Relaxed surfaces of SnSiO3 (P2/c)

Miller indices refer to the conventional cell with roughly a = 11.5 Å, b = 7.0 Å, c = 13.0 Å, beta = 121.3°. A slab's termination, or an adsorbate's site, needn't be the most stable one. Unless it was free, the lattice is the bulk crystal's, which may come from another functional.

A (11-1) slab (72 O, 24 Si and 24 Sn atoms), relaxed in PBEsol with the first 42 atoms held:
120
Lattice="12.0999 0 0 -4.4588 12.5744 0 0 0 27.2085" pbc="T T F"
O -2.061 12.13 11.5
O 7.377 0.865 11.604
O 0.492 4.389 11.557
Sn -0.02 12.259 11.84
Si 7.418 2.438 12.021
O 8.114 8.684 11.999
O 3.328 3.589 12.088
O -0.902 7.574 12.24
O 10.042 0.167 12.285
O 5.888 2.996 12.278
O 1.763 6.676 12.619
Sn 3.612 11.696 12.622
Si 2.389 8.207 12.679
Sn 1.909 2.205 12.934
Sn 8.259 6.899 13.237
O 8.348 2.72 13.326
O 3.821 8.21 13.447
O 1.423 9.258 13.406
Sn 7.85 10.461 13.442
Sn -0.209 5.959 13.452
O 6.218 7.162 13.487
O 3.751 1.126 13.567
Sn -0.618 9.522 13.657
Sn 10.191 1.641 13.959
Si 5.253 8.214 14.214
Sn 4.029 4.725 14.271
O 5.878 9.745 14.275
O 6.212 0.85 14.616
O 2.058 3.679 14.608
O 8.543 8.846 14.654
O 8.772 0.257 14.805
Si 4.682 1.408 14.872
O -0.473 7.736 14.894
Sn 7.661 4.162 15.054
O 4.723 2.981 15.289
O 7.149 12.032 15.336
O 9.702 4.29 15.393
Si 7.499 0.831 15.645
O 1.123 1.546 15.748
O 0.069 10.554 15.656
O 4.944 7.866 15.798
O -2.392 11.627 15.809
Sn -2.469 10.522 7.617
O -0.538 10.031 7.875
Sn 8.814 6.88 8.12
Sn 4.105 0.913 8.629
O -2.338 12.337 8.832
O 8.318 5.147 8.943
O 1.976 9.727 8.856
O -0.104 3.91 9.158
Si 0.446 10.187 9.164
O 4.458 8.544 9.322
Sn 7.758 0.279 9.402
O 7.411 7.988 9.37
O 9.734 0.605 9.581
O 0.416 11.783 9.618
O 0.104 6.81 9.735
Sn 1.484 5.248 9.824
Si 3.273 9.448 9.882
O -3.305 10.251 9.893
O -2.279 7.849 10.012
O 4.981 4.444 10.151
Si -3.037 11.88 10.262
Sn 5.396 6.72 10.379
Si 8.436 8.693 10.406
O 3.643 11.001 10.428
Si 8.472 4.761 10.517
O -0.199 9.395 10.46
O 4.361 1.697 10.553
Si -0.727 3.797 10.634
Si -0.697 7.823 10.637
O 7.62 12.514 10.556
O 7.959 3.201 10.685
Si 10.684 0.739 10.852
O 10.051 4.727 10.959
O 11.023 2.289 11.226
Si 4.648 3.262 11.173
O 2.643 8.69 11.167
O 7.669 5.826 11.446
Si 1.458 3.126 16.044
Sn 5.68 10.809 16.131
Si 0.786 0.022 16.218
Si 8.401 8.603 16.249
O 4.139 0.627 16.272
O 7.77 2.309 16.287
O 0.068 3.907 16.407
Si -0.863 11.607 16.356
O 4.127 5.434 16.527
O 7.808 7.1 16.486
Si -0.852 7.738 16.459
Sn 2.223 9.153 16.465
Si -1.396 4.546 16.601
O -2.176 8.609 16.915
O 2.687 12.373 16.869
O -1.181 6.185 16.999
O 7.491 9.731 17.029
Si 4.455 6.961 17.081
O 2.482 3.22 17.283
O 7.223 4.661 17.326
Sn 4.493 3.626 17.425
O 0.339 8.317 17.424
O 3.18 7.706 17.697
Si 7.245 6.228 17.772
O -3.85 12.508 17.816
O -0.921 11.407 18.011
O 9.763 1.129 18.091
O 10.043 4.118 18.071
O 5.733 6.779 18.11
Sn 8.267 2.826 18.344
O 1.764 10.392 18.326
Si 2.296 11.94 18.395
Si 5.178 12.285 18.75
Sn 3.765 0.866 18.814
Sn 8.187 10.75 18.874
O 8.247 6.456 19.037
Sn -0.073 9.663 19.02
O 5.722 0.369 19.111
Sn -1.923 5.94 19.24
O 3.696 11.887 19.255
O 6.257 11.341 19.405

A (11-1) slab (108 O, 36 Si and 36 Sn atoms), relaxed in PBEsol with the first 46 atoms held:
180
Lattice="12.0999 0 0 -4.4588 12.5744 0 0 0 33.0025" pbc="T T F"
O 6.212 0.85 14.616
O 2.058 3.679 14.608
O 8.543 8.846 14.654
O 8.772 0.257 14.805
Si 4.682 1.408 14.872
O -0.473 7.736 14.894
Sn 7.661 4.162 15.054
O 4.723 2.981 15.289
O 7.149 12.032 15.336
O 9.702 4.29 15.393
Si 7.499 0.831 15.645
O 1.123 1.546 15.748
O 0.069 10.554 15.656
O 4.944 7.866 15.798
O -2.392 11.627 15.809
Si 1.432 3.14 16.043
Si 0.781 0.009 16.191
O 4.14 0.61 16.204
O 7.806 2.328 16.218
O 0 3.846 16.344
Si 8.502 8.62 16.265
Sn 5.729 10.715 16.283
Sn 1.912 9.552 16.404
Si -0.861 11.647 16.423
O 4.294 5.364 16.469
O 7.96 7.083 16.483
Si -0.781 7.684 16.496
Si -1.432 4.552 16.645
O -1.123 6.147 16.94
O -2.067 8.64 16.879
O 2.697 12.401 16.889
Si 4.601 6.861 17.042
O 7.572 9.713 17.031
O 2.398 3.402 17.294
O 7.377 4.712 17.398
O 0.492 8.235 17.351
Sn 4.439 3.531 17.634
Si 7.418 6.284 17.815
O -3.986 12.53 17.793
O 3.328 7.435 17.882
O -0.902 11.421 18.034
O 10.042 4.013 18.079
O 5.888 6.842 18.072
Sn 8.071 2.968 18.416
O 1.763 10.522 18.413
Si 2.389 12.053 18.473
Sn -2.429 10.569 7.593
O -0.474 10.131 7.798
Sn 8.912 6.855 8.09
Sn 4.134 0.895 8.626
O 8.383 5.11 8.886
O 1.955 9.622 8.928
O -2.255 12.359 8.855
O -0.104 3.897 9.138
Si 0.457 10.226 9.132
O 7.525 8.02 9.238
Sn 7.882 0.042 9.344
O 9.846 0.471 9.57
Sn 1.466 5.237 9.592
O 0.176 6.855 9.596
O 4.188 8.156 9.579
O 0.52 11.809 9.603
O -3.171 10.239 9.844
O -2.225 7.762 10.066
Si 3.121 9.239 10.059
O 4.879 4.432 10.239
Si 8.503 8.686 10.337
Si -2.914 11.853 10.294
Si 8.492 4.676 10.445
O -0.273 9.439 10.373
O 3.717 10.762 10.466
O 4.252 1.698 10.563
O 7.964 3.122 10.576
Si -0.692 3.785 10.632
Sn 5.379 6.58 10.584
Si -0.606 7.836 10.567
O -4.36 12.481 10.587
Si 10.784 0.68 10.84
O 10.058 4.659 10.948
O 11.123 2.252 11.172
Si 4.636 3.194 11.223
O 7.65 5.692 11.394
O 2.312 8.661 11.375
O 7.463 0.734 11.454
O 0.524 4.486 11.53
O -1.943 12.086 11.533
Si 7.448 2.327 11.908
O 8.085 8.68 11.895
Sn 0.087 12.314 11.931
O 5.92 2.832 12.217
O -0.543 7.557 12.168
O 10.117 0.122 12.26
O 3.407 3.525 12.277
Sn 3.753 11.543 12.57
Sn 1.92 2.188 12.92
Si 2.423 8.129 12.918
O 2.023 6.565 13.108
Sn 8.321 6.775 13.112
O 8.35 2.614 13.239
Sn 0.069 5.784 13.313
O 4.002 8.298 13.326
Sn 7.901 10.414 13.426
O 3.729 1.065 13.6
O 6.314 7.117 13.556
Sn -0.498 9.402 13.628
O 1.565 9.167 13.833
Sn 10.181 1.635 13.895
Sn 3.957 4.759 14.112
Si 5.346 8.197 14.219
O 5.954 9.738 14.334
Sn 1.892 6.031 18.68
Sn 8.213 10.711 18.982
Sn 0.485 1.724 19.145
Sn -0.198 9.765 19.149
O 5.859 0.525 19.176
O 8.332 6.523 19.15
O 6.213 11.139 19.284
O 3.786 12.067 19.31
Sn 3.849 0.802 19.403
O 3.714 5.026 19.462
Sn -1.879 5.519 19.68
Sn 3.921 8.656 19.86
Si 5.24 12.161 20.035
O 10.234 1.165 20.096
O 2.048 7.619 20.355
O 0.812 0.144 20.493
O 6.201 4.753 20.455
O 8.804 4.074 20.69
Si 4.681 5.322 20.711
O -0.546 11.603 20.737
Sn 7.629 8.044 20.835
O -0.535 3.465 21.103
O 4.726 6.9 21.144
O -2.402 8.151 21.197
O 4.438 1.846 21.26
O 2.022 3.037 21.377
O 1.027 5.52 21.417
Si 7.498 4.674 21.465
O 5.019 11.809 21.622
Si 1.433 7.07 21.79
Sn 10.091 2.269 21.855
Si 0.772 3.988 21.928
Si 3.525 2.893 22.012
O 4.124 4.48 22.076
O 7.76 6.176 22.063
Si -3.755 12.524 22.09
O 0.075 7.901 22.16
O 4.097 9.365 22.177
Sn 6.646 0.417 22.315
O 7.78 11.013 22.332
Si -0.92 11.622 22.291
Si -1.423 8.44 22.414
O 7.088 3.643 22.664
O -2.221 12.529 22.74
O -0.162 1.12 22.836
O -1.274 10.079 22.843
Si 4.456 10.843 22.826
O 2.452 7.104 23.027
O 7.237 8.534 23.04
Sn 4.451 7.6 23.186
O 0.284 12.198 23.244
O 0.73 3.893 23.532
O 3.181 11.565 23.478
Si 7.22 10.077 23.565
O 3.461 2.641 23.653
O 9.699 4.997 23.806
O -2.049 7.956 23.875
O 5.688 10.575 23.893
O 6.173 1.661 24.125
Sn 8.263 6.66 24.118
Si 6.713 3.209 24.194
Si 9.603 3.545 24.416
Sn 3.704 4.719 24.463
Sn 0.558 2.146 24.633
Sn 4.285 1.003 24.8
O 5.645 4.183 24.894
O 8.189 10.252 24.861
O 8.139 3.16 25.006
O 10.735 2.725 25.148
Sn -1.976 9.765 25.078

A (110) slab (72 O, 24 Si and 24 Sn atoms), relaxed in PBEsol with the first 50 atoms held:
120
Lattice="12.9669 0 0 5.8367 11.9971 0 0 0 26.7674" pbc="T T F"
Si 7.891 11.278 10.955
O 4.863 0.607 11.1
Si 7.612 2.807 11.061
O 16.928 9.818 11.12
O 2.849 5.166 11.384
O 8.253 1.341 11.463
Si 4.708 2.175 11.511
O 13.009 5.641 11.534
O 11.346 1.002 11.655
O 8.508 4.004 11.703
O 6.16 2.878 11.83
Si 12.823 7.192 11.888
Sn 14.147 4.053 12.229
O 6.526 6.274 12.424
Sn 10.777 10.832 12.446
O 8.631 11.024 12.384
O 14.195 7.897 12.487
O 15.114 11.267 12.727
Sn 16.212 6.934 12.807
O 3.812 2.388 12.852
O 9.333 6.26 12.922
Sn 17.26 11.146 12.888
Si 8.538 0.705 12.955
Sn 11.14 2.869 13.071
O 11.7 7.49 13.06
O 7.104 0.476 13.708
Sn 7.663 5.097 13.696
O 9.471 1.706 13.845
Si 10.265 7.261 13.812
O 14.992 5.577 13.915
Sn 7.38 8.817 13.879
Sn 2.592 1.032 13.961
O 9.526 8.696 14.04
O 4.608 0.069 14.28
O 12.278 1.692 14.343
Sn 13.863 9.131 14.322
O 16.009 8.939 14.383
Sn 4.657 3.913 14.538
Si 5.98 0.774 14.88
O 12.643 5.088 14.937
O 10.295 3.962 15.064
O 7.457 6.964 15.113
O 5.794 2.325 15.233
Si 14.095 5.791 15.256
O 10.551 6.625 15.305
O 2.988 2.8 15.384
O 7.712 10.145 15.647
Si 11.192 5.159 15.706
O 13.941 7.358 15.668
Si 16.749 8.685 15.813
O 9.678 2.467 7.255
Sn 7.82 3.505 7.616
Sn 17.532 11.47 7.664
Sn 3.661 2.909 7.773
O 11.996 3.943 7.862
Si 10.51 3.437 8.247
O 2.014 1.78 8.259
O 9.418 4.651 8.519
O 3.048 4.707 8.684
O 14.134 9.033 8.687
O 5.172 9.859 8.704
Sn 13.313 5.082 8.943
Sn 10.411 11.857 9.003
O 12.609 1.009 9.206
O 11.659 10.231 9.322
O 16.168 11.973 9.337
O 7.353 2.761 9.478
Si 12.795 9.156 9.48
Si 1.093 1.79 9.577
O 8.829 10.806 9.729
O 10.632 2.687 9.753
O 7.72 6.32 9.999
Si 11.166 1.211 10.072
O 13.745 3.298 10.114
Si 3.792 4.701 10.139
O 4.063 3.02 10.231
O 5.202 5.465 10.195
Si 5.361 9.496 10.263
O 5.721 7.969 10.547
O 12.363 8.023 10.543
Sn 15.006 10.566 10.463
Sn 9.538 5.585 10.555
O 1.715 0.904 10.818
Si 6.361 6.477 10.825
O 6.453 10.493 10.987
O 5.22 9.47 15.78
Si 12.442 1.489 15.942
O 4.122 7.062 15.949
Sn 9.266 2.381 16.212
O 12.277 11.94 16.224
O 5.952 11.994 16.22
Sn 9.634 9.397 16.304
O 14.741 4.946 16.536
Si 6.313 10.467 16.505
O 13.602 2.501 16.572
Si 2.045 3.265 16.628
O 5.059 4.668 16.653
Si 7.638 6.755 16.695
O 11.083 1.646 16.768
O 8.171 5.279 17.014
O 15.811 9.157 17.039
Si 4.744 6.175 17.19
O 11.45 5.205 17.29
Si 11.845 10.807 17.288
O 8.472 7.99 17.43
O 12.981 9.732 17.446
O 6.194 6.957 17.561
Sn 5.49 2.884 17.824
Sn 14.229 8.106 17.765
O 2.789 3.259 18.084
O 6.501 10.104 18.064
O 10.506 10.93 18.081
O 9.386 3.314 18.248
Si 8.293 4.529 18.52
O 3.823 6.186 18.508
O 6.808 4.023 18.905
Sn 15.143 5.057 18.994
Sn 7.108 8.493 19.103
Sn 10.984 4.461 19.151
O 9.126 5.499 19.512
